Relaxed structures from a DFT study of Se on N's site at the inversion domain boundary of the type IDB* on (10-10) in GaN (P63mc)

They can include metastable forms and reference structures, such as a clean host or a free molecule. Learned potentials proposed many of the starting structures, and made any amorphous part.

A guest at one site (Ga144N143Se, charge +1), relaxed in r2SCAN:
288
Lattice="9.551 0 0 0 10.3685 0 0 0 33.1744" pbc="T T T"
Ga 0 5.126 0.849
Ga 3.183 5.126 0.849
Ga 6.367 5.128 0.843
N 6.367 8.359 0.842
Ga 0.003 10.31 0.836
Ga 3.181 10.31 0.836
Ga 6.367 10.311 0.809
N 0.003 3.174 0.863
N 3.181 3.174 0.863
N 6.367 3.178 0.857
N 0 8.358 0.853
N 3.184 8.358 0.853
N 4.785 0.587 1.735
N 7.95 0.587 1.735
Ga 4.78 7.712 1.747
Ga 7.954 7.712 1.747
N 1.592 0.577 1.771
Ga 1.592 2.529 1.769
Ga 4.776 2.539 1.763
Ga 7.959 2.539 1.763
N 1.592 5.761 1.779
N 4.778 5.762 1.774
N 7.957 5.762 1.774
Ga 1.592 7.714 1.753
Ga 4.807 10.308 3.539
Ga 7.928 10.308 3.539
N 1.592 3.154 3.627
N 4.776 3.166 3.619
N 7.959 3.166 3.619
Ga 1.592 5.108 3.603
Ga 4.785 5.118 3.603
Ga 7.949 5.118 3.603
N 1.592 8.35 3.606
N 4.783 8.356 3.593
N 7.951 8.356 3.593
Ga 1.592 10.299 3.594
N 3.22 0.579 4.47
N 6.367 0.573 4.526
N 9.514 0.579 4.471
Ga 3.186 2.539 4.538
Ga 6.367 2.529 4.525
Ga 9.549 2.539 4.538
N 3.186 5.747 4.518
N 9.548 5.747 4.518
N 6.367 5.762 4.543
Ga 3.192 7.679 4.471
Ga 6.367 7.711 4.512
Ga 9.543 7.679 4.471
Ga 3.481 10.185 6.195
Ga 9.254 10.185 6.195
N 3.228 8.292 6.324
N 9.507 8.292 6.324
N 3.196 3.233 6.383
N 6.367 3.183 6.373
N 9.538 3.232 6.383
Ga 6.367 5.124 6.388
Ga 3.209 5.181 6.374
Ga 9.526 5.181 6.374
N 6.367 8.377 6.36
Ga 6.367 10.323 6.384
Ga 1.592 7.761 7.246
Se 1.592 0.461 7.323
N 4.816 0.594 7.286
N 7.919 0.594 7.286
Ga 4.776 2.583 7.277
Ga 7.958 2.583 7.277
N 1.592 5.757 7.281
N 4.792 5.754 7.297
N 7.943 5.754 7.297
Ga 4.803 7.714 7.271
Ga 7.931 7.714 7.271
Ga 1.592 2.867 7.357
N 4.769 2.65 9.222
N 7.966 2.65 9.222
Ga 1.592 5.872 9.244
Ga 4.782 5.861 9.248
Ga 7.953 5.861 9.248
N 1.592 7.849 9.199
N 4.774 7.848 9.213
N 7.961 7.848 9.213
Ga 4.775 0.673 9.252
Ga 7.96 0.673 9.252
N 1.592 2.735 9.299
Ga 1.592 0.807 9.618
N 6.367 0.048 10.133
Ga 6.367 3.278 10.115
N 6.367 5.224 10.131
N 3.189 5.255 10.134
N 9.546 5.255 10.134
Ga 0.003 8.471 10.113
Ga 3.181 8.471 10.113
Ga 6.367 8.47 10.112
N 3.22 0.056 10.216
N 9.515 0.056 10.216
Ga 3.221 3.325 10.161
Ga 9.514 3.325 10.161
Ga 6.367 0.699 11.988
N 6.367 2.649 11.96
N 3.19 2.653 11.983
N 9.545 2.653 11.983
Ga 3.185 5.895 11.988
Ga 6.367 5.883 11.979
Ga 9.55 5.895 11.988
N 0.001 7.842 11.958
N 3.183 7.842 11.958
N 6.367 7.832 11.952
Ga 3.219 0.703 12.061
Ga 9.516 0.703 12.061
N 4.8 0.048 12.921
N 7.935 0.048 12.921
N 1.592 0.062 12.904
Ga 1.592 3.293 12.902
Ga 4.785 3.291 12.904
Ga 7.949 3.291 12.904
N 1.592 5.244 12.883
N 4.777 5.243 12.885
N 7.958 5.243 12.885
Ga 1.592 8.473 12.89
Ga 4.78 8.464 12.89
Ga 7.955 8.464 12.89
N 1.592 2.646 14.728
N 4.779 2.644 14.729
N 7.956 2.644 14.729
Ga 1.592 5.878 14.733
Ga 4.776 5.876 14.735
Ga 7.958 5.876 14.735
N 1.592 7.83 14.719
N 4.776 7.827 14.72
N 7.958 7.827 14.72
Ga 1.592 0.694 14.754
Ga 4.785 0.692 14.759
Ga 7.949 0.692 14.759
N 3.186 0.05 15.648
N 9.549 0.05 15.648
N 0 5.235 15.638
N 3.184 5.235 15.638
N 6.367 5.235 15.641
Ga -0.001 8.465 15.646
Ga 3.184 8.465 15.646
Ga 6.367 8.463 15.65
N 6.367 0.046 15.664
Ga 3.185 3.283 15.651
Ga 6.367 3.284 15.657
Ga 9.55 3.283 15.651
Ga -0.001 0.685 17.492
Ga 3.184 0.685 17.492
Ga 6.367 0.685 17.501
N 0 2.638 17.478
N 3.184 2.638 17.478
N 6.367 2.638 17.483
Ga 0 5.87 17.484
Ga 3.184 5.87 17.484
Ga 6.367 5.87 17.486
N 0 7.822 17.474
N 3.184 7.822 17.474
N 6.367 7.821 17.477
N 1.592 0.044 18.395
N 4.774 0.043 18.399
N 7.961 0.043 18.399
Ga 1.592 3.277 18.399
Ga 4.775 3.277 18.401
Ga 7.96 3.277 18.401
N 1.592 5.229 18.391
N 4.775 5.228 18.392
N 7.96 5.228 18.392
Ga 1.592 8.46 18.396
Ga 4.775 8.46 18.398
Ga 7.959 8.46 18.398
Ga 1.592 0.679 20.238
Ga 4.775 0.679 20.241
Ga 7.96 0.679 20.241
N 1.592 2.632 20.229
N 4.775 2.632 20.231
N 7.959 2.632 20.231
Ga 1.592 5.863 20.235
Ga 4.775 5.863 20.235
Ga 7.959 5.863 20.235
N 1.592 7.816 20.227
N 4.775 7.816 20.228
N 7.959 7.816 20.228
N 0.001 0.039 21.146
N 3.183 0.039 21.146
N 6.367 0.039 21.146
Ga 0 3.276 21.141
Ga 3.183 3.276 21.141
Ga 6.367 3.276 21.141
N 0 5.224 21.144
N 3.183 5.224 21.144
N 6.367 5.224 21.144
Ga 0 8.459 21.139
Ga 3.183 8.459 21.139
Ga 6.367 8.459 21.139
Ga 0 0.676 22.992
Ga 3.183 0.676 22.992
Ga 6.367 0.676 22.993
N 0 2.62 22.976
N 3.183 2.62 22.976
N 6.367 2.62 22.976
Ga 0 5.86 22.991
Ga 3.183 5.86 22.991
Ga 6.367 5.86 22.991
N 0 7.803 22.974
N 3.184 7.803 22.974
N 6.367 7.803 22.975
N 1.592 0.045 23.867
N 4.775 0.046 23.867
N 7.959 0.046 23.867
Ga 1.592 3.25 23.859
Ga 4.775 3.25 23.859
Ga 7.959 3.25 23.859
N 1.592 5.23 23.867
N 4.775 5.23 23.867
N 7.959 5.23 23.867
Ga 1.592 8.433 23.857
Ga 4.775 8.434 23.858
Ga 7.959 8.434 23.858
N 1.592 3.181 25.804
N 4.775 3.181 25.804
N 7.959 3.181 25.804
Ga 1.592 5.162 25.81
Ga 4.775 5.162 25.81
Ga 7.959 5.162 25.81
N 1.592 8.365 25.802
N 4.775 8.365 25.802
N 7.959 8.365 25.802
Ga 1.592 10.346 25.808
Ga 4.775 10.346 25.809
Ga 7.959 10.346 25.809
N 0 0.607 26.692
N 3.183 0.607 26.692
N 6.367 0.607 26.693
Ga 0 2.551 26.677
Ga 3.183 2.551 26.677
Ga 6.367 2.551 26.678
N 0 5.791 26.696
N 3.183 5.791 26.696
N 6.367 5.791 26.696
Ga 0 7.734 26.675
Ga 3.183 7.734 26.675
Ga 6.367 7.734 26.676
N 0 3.186 28.527
N 3.183 3.186 28.527
N 6.367 3.186 28.528
Ga 0 5.135 28.529
Ga 3.183 5.135 28.529
Ga 6.367 5.135 28.529
N 0.001 8.37 28.524
N 3.183 8.37 28.524
N 6.367 8.371 28.525
Ga 0.001 10.319 28.524
Ga 3.183 10.319 28.524
Ga 6.367 10.319 28.526
N 1.592 0.594 29.438
N 4.774 0.594 29.435
N 7.961 0.594 29.435
Ga 1.592 2.547 29.434
Ga 4.775 2.547 29.433
Ga 7.96 2.547 29.433
N 1.592 5.777 29.444
N 4.775 5.778 29.442
N 7.96 5.778 29.442
Ga 1.592 7.73 29.431
Ga 4.775 7.73 29.429
Ga 7.96 7.73 29.429
N 1.592 3.181 31.281
N 4.774 3.182 31.28
N 7.961 3.182 31.28
Ga 1.592 5.133 31.273
Ga 4.774 5.133 31.271
Ga 7.96 5.133 31.271
N 1.592 8.365 31.276
N 4.774 8.366 31.274
N 7.961 8.366 31.274
Ga 1.592 10.317 31.265
Ga 4.772 10.318 31.261
Ga 7.963 10.318 31.261
N 0.002 0.588 32.188
N 3.182 0.588 32.188
N 6.367 0.591 32.17
Ga 0.001 2.54 32.187
Ga 3.183 2.54 32.187
Ga 6.367 2.542 32.183
N 0 5.771 32.197
N 3.184 5.771 32.197
N 6.367 5.771 32.191
Ga 0 7.723 32.18
Ga 3.183 7.723 32.18
Ga 6.367 7.722 32.173

A guest at one site (Ga144N143Se, charge +1), relaxed in r2SCAN:
288
Lattice="9.551 0 0 0 10.3685 0 0 0 33.1744" pbc="T T T"
N 0 3.199 0.841
N 3.204 3.206 0.827
N 6.346 3.206 0.827
Ga 0 5.155 0.841
Ga 3.19 5.158 0.841
Ga 6.361 5.158 0.841
Ga 0 10.336 0.844
Ga 3.19 10.334 0.84
Ga 6.361 10.334 0.84
N 0 8.385 0.859
N 3.187 8.384 0.854
N 6.363 8.384 0.854
Ga 1.62 2.563 1.699
Ga 7.93 2.563 1.699
N 1.596 0.611 1.767
N 4.775 0.607 1.78
N 7.954 0.611 1.767
Ga 4.775 2.559 1.759
N 1.594 5.791 1.767
N 4.775 5.792 1.78
N 7.957 5.791 1.767
Ga 1.596 7.742 1.755
Ga 4.775 7.745 1.769
Ga 7.954 7.742 1.755
N 1.622 3.204 3.547
N 7.929 3.204 3.547
N 4.775 3.197 3.612
Ga 1.592 5.17 3.599
Ga 4.775 5.151 3.61
Ga 7.958 5.17 3.599
N 1.615 8.387 3.603
N 4.775 8.382 3.619
N 7.935 8.387 3.603
Ga 1.624 10.321 3.59
Ga 4.775 10.338 3.612
Ga 7.927 10.321 3.59
Ga 0 2.439 4.195
N 0 0.549 4.503
N 3.184 0.611 4.548
N 6.367 0.611 4.548
Ga 3.186 2.557 4.518
Ga 6.365 2.557 4.518
N 3.181 5.78 4.54
N 6.37 5.78 4.54
N 0 5.873 4.486
Ga 3.19 7.732 4.529
Ga 6.361 7.732 4.529
Ga 0 7.822 4.487
N 3.224 3.219 6.374
N 6.327 3.219 6.374
Se 0 3.259 6.386
Ga 3.182 5.175 6.393
Ga 6.368 5.175 6.393
Ga 0 5.586 6.378
N 0 8.406 6.381
N 3.207 8.395 6.37
N 6.344 8.395 6.37
Ga 3.213 10.319 6.383
Ga 6.338 10.319 6.383
Ga 0 10.365 6.398
N 1.624 0.523 7.33
N 7.927 0.523 7.33
N 4.775 0.611 7.294
Ga 4.775 2.589 7.29
N 4.775 5.774 7.285
N 1.632 5.881 7.287
N 7.918 5.881 7.287
Ga 4.775 7.75 7.285
Ga 1.625 7.856 7.313
Ga 7.925 7.856 7.313
Ga 1.869 2.451 7.439
Ga 7.682 2.451 7.439
N 4.775 2.638 9.238
Ga 4.775 5.832 9.24
Ga 1.596 5.865 9.241
Ga 7.954 5.865 9.242
N 4.775 7.811 9.228
Ga 1.594 0.588 9.305
Ga 7.956 0.588 9.305
Ga 4.775 0.653 9.254
N 1.628 2.579 9.315
N 7.922 2.579 9.315
N 1.594 7.848 9.251
N 7.956 7.848 9.251
Ga 0 3.252 10.123
N 0 5.201 10.102
N 3.18 5.207 10.124
N 6.371 5.207 10.124
Ga 3.2 8.438 10.144
Ga 6.351 8.438 10.144
N 0 0.003 10.167
N 3.204 0.009 10.155
N 6.346 0.009 10.155
Ga 3.204 3.264 10.177
Ga 6.347 3.264 10.177
Ga 0 8.435 10.155
Ga 0 0.676 12.007
Ga 3.191 0.668 12.002
Ga 6.36 0.668 12.002
N 0 2.624 11.966
N 3.194 2.617 11.997
N 6.356 2.618 11.997
Ga 0 5.842 11.975
Ga 3.184 5.854 11.984
Ga 6.367 5.854 11.984
N 0 7.791 11.978
N 3.186 7.8 11.975
N 6.364 7.8 11.975
N 1.593 0.024 12.891
N 4.775 0.021 12.902
N 7.957 0.024 12.891
Ga 1.591 3.255 12.899
Ga 4.775 3.259 12.923
Ga 7.96 3.255 12.899
N 1.591 5.207 12.879
N 4.775 5.21 12.884
N 7.959 5.207 12.879
Ga 1.593 8.437 12.897
Ga 4.775 8.438 12.903
Ga 7.958 8.437 12.897
Ga 1.593 0.664 14.739
Ga 4.775 0.664 14.745
Ga 7.958 0.664 14.739
N 1.591 2.616 14.727
N 4.775 2.616 14.743
N 7.96 2.616 14.727
Ga 1.591 5.849 14.728
Ga 7.96 5.849 14.728
Ga 4.775 5.85 14.733
N 1.592 7.801 14.724
N 4.775 7.801 14.73
N 7.958 7.801 14.724
N 0 0.024 15.641
N 3.182 0.024 15.645
N 6.368 0.024 15.645
Ga 0 3.257 15.649
N 0 5.209 15.635
N 3.182 5.209 15.636
N 6.369 5.209 15.636
Ga 0 8.44 15.647
Ga 3.183 8.44 15.649
Ga 6.368 8.44 15.649
Ga 3.181 3.257 15.653
Ga 6.37 3.257 15.653
Ga 0 0.666 17.484
Ga 3.183 0.666 17.486
Ga 6.368 0.666 17.486
N 0 2.618 17.478
N 3.182 2.618 17.481
N 6.369 2.618 17.481
Ga 0 5.85 17.479
Ga 3.183 5.85 17.48
Ga 6.368 5.85 17.48
N 0 7.802 17.476
N 3.183 7.802 17.478
N 6.368 7.802 17.478
N 1.591 0.026 18.393
N 4.775 0.027 18.392
N 7.96 0.026 18.393
Ga 1.591 3.26 18.397
Ga 4.775 3.26 18.396
Ga 7.96 3.26 18.397
N 1.591 5.211 18.389
N 4.775 5.211 18.388
N 7.96 5.211 18.389
Ga 1.591 8.443 18.395
Ga 4.775 8.443 18.395
Ga 7.96 8.443 18.395
Ga 1.591 0.667 20.233
Ga 4.775 0.667 20.233
Ga 7.959 0.667 20.233
N 1.591 2.621 20.229
N 4.775 2.621 20.228
N 7.959 2.621 20.229
Ga 1.591 5.852 20.23
Ga 4.775 5.852 20.23
Ga 7.959 5.852 20.23
N 1.591 7.805 20.228
N 4.775 7.805 20.228
N 7.959 7.805 20.228
N 0 0.031 21.143
N 3.183 0.031 21.142
N 6.367 0.031 21.142
Ga 0 3.267 21.137
Ga 3.183 3.267 21.136
Ga 6.367 3.267 21.136
N 0 5.215 21.14
N 3.183 5.215 21.14
N 6.367 5.215 21.14
Ga 0 8.451 21.137
Ga 3.183 8.451 21.136
Ga 6.367 8.451 21.136
Ga 0 0.673 22.987
Ga 3.183 0.673 22.987
Ga 6.367 0.673 22.987
N 0 2.616 22.974
N 3.183 2.616 22.974
N 6.367 2.616 22.974
Ga 0 5.857 22.985
Ga 3.183 5.857 22.985
Ga 6.367 5.857 22.985
N 0 7.8 22.974
N 3.183 7.8 22.974
N 6.367 7.8 22.974
N 1.592 0.045 23.864
N 4.775 0.045 23.863
N 7.959 0.045 23.864
Ga 1.591 3.249 23.854
Ga 4.775 3.249 23.854
Ga 7.959 3.249 23.854
N 1.592 5.229 23.862
N 4.775 5.229 23.862
N 7.959 5.229 23.862
Ga 1.592 8.433 23.856
Ga 4.775 8.433 23.856
Ga 7.959 8.433 23.856
N 1.591 3.187 25.799
N 4.775 3.187 25.799
N 7.96 3.187 25.799
Ga 1.591 5.167 25.804
Ga 4.775 5.167 25.803
Ga 7.959 5.167 25.804
N 1.591 8.371 25.802
N 4.775 8.371 25.802
N 7.959 8.371 25.802
Ga 1.591 10.351 25.805
Ga 4.775 10.351 25.805
Ga 7.959 10.351 25.805
N 0 0.614 26.692
N 3.183 0.614 26.69
N 6.367 0.614 26.69
Ga 0 2.558 26.672
Ga 3.183 2.558 26.67
Ga 6.368 2.558 26.67
N 0 5.799 26.691
N 3.183 5.799 26.689
N 6.367 5.799 26.689
Ga 0 7.742 26.675
Ga 3.183 7.742 26.674
Ga 6.367 7.742 26.674
N 0 3.199 28.521
N 3.182 3.199 28.518
N 6.369 3.199 28.518
Ga 0 5.148 28.524
Ga 3.183 5.148 28.522
Ga 6.368 5.148 28.522
N 0 8.383 28.525
N 3.183 8.383 28.524
N 6.368 8.383 28.524
Ga 0 10.331 28.525
Ga 3.183 10.331 28.523
Ga 6.368 10.331 28.523
N 1.592 0.608 29.439
N 4.775 0.608 29.435
N 7.959 0.608 29.439
Ga 1.592 2.561 29.424
Ga 4.775 2.561 29.417
Ga 7.959 2.561 29.424
N 1.592 5.793 29.438
N 4.775 5.793 29.434
N 7.959 5.793 29.438
Ga 1.592 7.746 29.431
Ga 4.775 7.746 29.428
Ga 7.959 7.746 29.431
N 1.593 3.201 31.269
N 4.775 3.203 31.256
N 7.957 3.201 31.269
Ga 1.592 5.153 31.267
Ga 4.775 5.154 31.262
Ga 7.958 5.153 31.267
N 1.592 8.385 31.278
N 4.775 8.385 31.273
N 7.959 8.385 31.278
Ga 1.592 10.336 31.268
Ga 4.775 10.335 31.263
Ga 7.959 10.336 31.268
N 0 0.608 32.192
N 3.186 0.608 32.189
N 6.365 0.608 32.189
Ga 0 2.56 32.167
Ga 3.191 2.561 32.162
Ga 6.359 2.561 32.162
N 0 5.794 32.19
N 3.185 5.794 32.189
N 6.365 5.794 32.189
Ga 0 7.746 32.183
Ga 3.185 7.746 32.18
Ga 6.365 7.746 32.18

A guest at one site (Ga144N143Se, charge +1), relaxed in r2SCAN:
288
Lattice="9.551 0 0 0 10.3685 0 0 0 33.1744" pbc="T T T"
Ga 0 5.129 0.844
Ga 3.193 5.136 0.842
Ga 6.359 5.136 0.842
N 3.191 8.373 0.846
N 6.361 8.373 0.846
Ga 0 10.322 0.837
Ga 3.213 10.324 0.787
Ga 6.339 10.324 0.787
N 0 3.175 0.865
N 3.189 3.185 0.853
N 6.363 3.185 0.853
N 0 8.374 0.855
N 1.628 0.596 1.719
N 7.924 0.596 1.72
Ga 1.597 7.71 1.731
Ga 7.955 7.71 1.731
N 4.776 0.59 1.769
Ga 4.776 2.547 1.769
Ga 1.6 2.56 1.77
Ga 7.952 2.56 1.77
N 1.595 5.777 1.757
N 4.776 5.776 1.785
N 7.957 5.777 1.757
Ga 4.776 7.728 1.767
Ga 1.855 10.207 3.454
Ga 7.697 10.207 3.454
N 4.776 3.179 3.619
N 1.629 3.263 3.6
N 7.923 3.263 3.6
Ga 4.776 5.13 3.619
Ga 1.626 5.214 3.603
Ga 7.926 5.214 3.604
N 1.626 8.307 3.598
N 7.926 8.307 3.598
N 4.776 8.374 3.615
Ga 4.776 10.328 3.614
Ga 3.184 2.557 4.538
Ga 6.368 2.557 4.538
Ga 0 2.953 4.546
Ga 0 7.752 4.543
Se 0.001 0.619 4.592
N 3.222 0.597 4.551
N 6.33 0.597 4.551
N 0 5.784 4.556
N 3.204 5.773 4.565
N 6.348 5.773 4.565
Ga 3.212 7.704 4.554
Ga 6.34 7.704 4.554
N 3.179 3.178 6.385
N 6.373 3.178 6.385
N 0 3.266 6.44
Ga 3.192 5.126 6.414
Ga 6.36 5.126 6.414
N 0 8.312 6.435
N 3.186 8.38 6.381
N 6.366 8.38 6.381
Ga 3.187 10.321 6.416
Ga 6.365 10.321 6.416
Ga 0 5.208 6.456
Ga 0 10.19 6.798
N 4.776 0.581 7.294
Ga 1.59 2.577 7.306
Ga 4.776 2.56 7.286
Ga 7.961 2.577 7.306
N 1.617 5.763 7.31
N 4.776 5.767 7.293
N 7.935 5.763 7.31
Ga 1.628 7.72 7.304
Ga 7.924 7.72 7.304
Ga 4.776 7.752 7.289
N 1.629 0.58 7.373
N 7.922 0.581 7.373
N 4.775 2.643 9.225
N 1.593 2.66 9.244
N 7.958 2.66 9.244
Ga 4.775 5.848 9.25
N 1.596 7.829 9.237
N 4.775 7.83 9.225
N 7.955 7.829 9.237
Ga 1.619 0.691 9.319
Ga 4.775 0.662 9.255
Ga 7.932 0.691 9.319
Ga 1.597 5.844 9.268
Ga 7.953 5.844 9.268
N 0 0.038 10.137
Ga 0 3.283 10.135
Ga 3.192 3.278 10.129
Ga 6.358 3.278 10.129
N 0 5.223 10.135
N 3.19 5.219 10.137
N 6.361 5.219 10.137
Ga 0 8.457 10.127
Ga 3.188 8.456 10.129
Ga 6.363 8.456 10.129
N 3.201 0.031 10.158
N 6.35 0.031 10.158
Ga 0 0.684 11.995
Ga 3.192 0.685 12.001
Ga 6.358 0.685 12.001
N 0 2.634 11.966
N 3.186 2.635 11.965
N 6.365 2.635 11.965
Ga 0 5.872 11.986
Ga 3.186 5.869 11.986
Ga 6.364 5.869 11.986
N 0 7.821 11.963
N 3.185 7.817 11.965
N 6.365 7.817 11.965
N 1.593 0.04 12.886
N 4.775 0.037 12.901
N 7.957 0.04 12.886
Ga 1.593 3.271 12.888
Ga 4.775 3.272 12.892
Ga 7.957 3.271 12.888
N 1.592 5.224 12.881
N 4.775 5.224 12.886
N 7.958 5.224 12.881
Ga 1.593 8.455 12.887
Ga 4.775 8.453 12.892
Ga 7.957 8.455 12.887
Ga 1.591 0.678 14.731
Ga 4.775 0.679 14.739
Ga 7.959 0.678 14.731
N 1.592 2.63 14.718
N 4.775 2.63 14.721
N 7.958 2.63 14.718
Ga 1.592 5.863 14.727
Ga 4.775 5.862 14.73
Ga 7.958 5.863 14.727
N 1.591 7.814 14.717
N 4.775 7.813 14.721
N 7.959 7.814 14.717
N -0.001 0.037 15.636
N 3.182 0.036 15.639
N 6.368 0.036 15.639
Ga -0.001 3.269 15.639
Ga 3.183 3.269 15.641
Ga 6.367 3.269 15.641
N -0.001 5.221 15.633
N 3.182 5.221 15.635
N 6.368 5.221 15.635
Ga -0.001 8.453 15.639
Ga 3.183 8.453 15.641
Ga 6.367 8.453 15.641
Ga -0.001 0.676 17.476
Ga 3.182 0.676 17.479
Ga 6.368 0.676 17.479
N -0.001 2.628 17.47
N 3.183 2.628 17.472
N 6.367 2.628 17.471
Ga -0.001 5.86 17.475
Ga 3.183 5.86 17.476
Ga 6.367 5.86 17.476
N -0.001 7.812 17.47
N 3.183 7.812 17.471
N 6.367 7.812 17.471
N 1.591 0.035 18.387
N 4.775 0.036 18.387
N 7.959 0.035 18.387
Ga 1.591 3.268 18.388
Ga 4.775 3.268 18.388
Ga 7.959 3.268 18.388
N 1.591 5.22 18.385
N 4.775 5.22 18.385
N 7.959 5.22 18.385
Ga 1.591 8.452 18.388
Ga 4.775 8.452 18.388
Ga 7.959 8.452 18.388
Ga 1.591 0.674 20.226
Ga 4.775 0.674 20.226
Ga 7.959 0.674 20.226
N 1.591 2.627 20.222
N 4.775 2.627 20.222
N 7.959 2.627 20.222
Ga 1.591 5.858 20.225
Ga 4.775 5.858 20.225
Ga 7.959 5.858 20.225
N 1.591 7.811 20.222
N 4.775 7.811 20.222
N 7.959 7.811 20.222
N -0.001 0.036 21.137
N 3.183 0.036 21.137
N 6.367 0.036 21.137
Ga -0.001 3.272 21.13
Ga 3.183 3.272 21.13
Ga 6.367 3.272 21.13
N -0.001 5.221 21.137
N 3.183 5.221 21.137
N 6.367 5.221 21.137
Ga -0.001 8.456 21.129
Ga 3.183 8.456 21.129
Ga 6.367 8.456 21.129
Ga -0.001 0.676 22.979
Ga 3.183 0.676 22.98
Ga 6.367 0.676 22.98
N 0 2.619 22.969
N 3.183 2.619 22.969
N 6.367 2.62 22.969
Ga -0.001 5.86 22.98
Ga 3.183 5.86 22.981
Ga 6.367 5.86 22.981
N 0 7.803 22.968
N 3.183 7.803 22.968
N 6.367 7.803 22.968
Ga 1.591 3.251 23.849
Ga 4.775 3.251 23.85
Ga 7.959 3.251 23.849
Ga 1.591 8.435 23.848
Ga 4.775 8.435 23.848
Ga 7.959 8.435 23.848
N 1.591 0.047 23.857
N 4.775 0.047 23.858
N 7.959 0.047 23.857
N 1.591 5.232 23.86
N 4.775 5.232 23.86
N 7.959 5.232 23.86
N 1.591 3.186 25.797
N 4.775 3.186 25.798
N 7.96 3.186 25.797
Ga 1.591 5.166 25.8
Ga 4.775 5.166 25.8
Ga 7.96 5.166 25.8
N 1.591 8.37 25.796
N 4.775 8.37 25.796
N 7.96 8.37 25.796
Ga 1.591 10.351 25.796
Ga 4.775 10.351 25.797
Ga 7.96 10.351 25.796
N 0 0.613 26.685
N 3.182 0.613 26.682
N 6.369 0.613 26.682
Ga 0 2.556 26.669
Ga 3.183 2.556 26.667
Ga 6.368 2.556 26.667
N 0 5.797 26.69
N 3.183 5.797 26.689
N 6.368 5.797 26.689
Ga 0 7.74 26.667
Ga 3.183 7.74 26.666
Ga 6.368 7.74 26.666
N 0 3.194 28.522
N 3.182 3.194 28.521
N 6.369 3.194 28.521
Ga 0 5.142 28.521
Ga 3.183 5.142 28.519
Ga 6.369 5.142 28.519
N 0 8.377 28.52
N 3.182 8.378 28.518
N 6.369 8.378 28.518
Ga 0 10.326 28.515
Ga 3.181 10.326 28.511
Ga 6.371 10.326 28.511
N 1.591 0.601 29.431
N 4.776 0.604 29.414
N 7.961 0.601 29.431
Ga 1.591 2.555 29.426
Ga 4.776 2.556 29.421
Ga 7.96 2.555 29.426
N 1.592 5.785 29.439
N 4.776 5.785 29.434
N 7.959 5.785 29.439
Ga 1.592 7.738 29.424
Ga 4.776 7.737 29.418
Ga 7.96 7.738 29.424
Ga 4.776 10.325 31.23
N 1.59 3.19 31.277
N 4.776 3.193 31.269
N 7.961 3.19 31.277
Ga 1.592 5.142 31.266
Ga 4.776 5.143 31.26
Ga 7.96 5.142 31.266
N 1.592 8.374 31.274
N 4.776 8.374 31.265
N 7.959 8.374 31.274
Ga 1.59 10.326 31.255
Ga 7.962 10.326 31.255
N 0 0.596 32.189
N 3.193 0.602 32.156
N 6.359 0.602 32.156
Ga 0 2.548 32.183
Ga 3.186 2.555 32.175
Ga 6.365 2.555 32.175
N 0 5.78 32.195
N 3.186 5.78 32.191
N 6.365 5.78 32.191
Ga 0 7.733 32.176
Ga 3.188 7.73 32.171
Ga 6.364 7.73 32.171
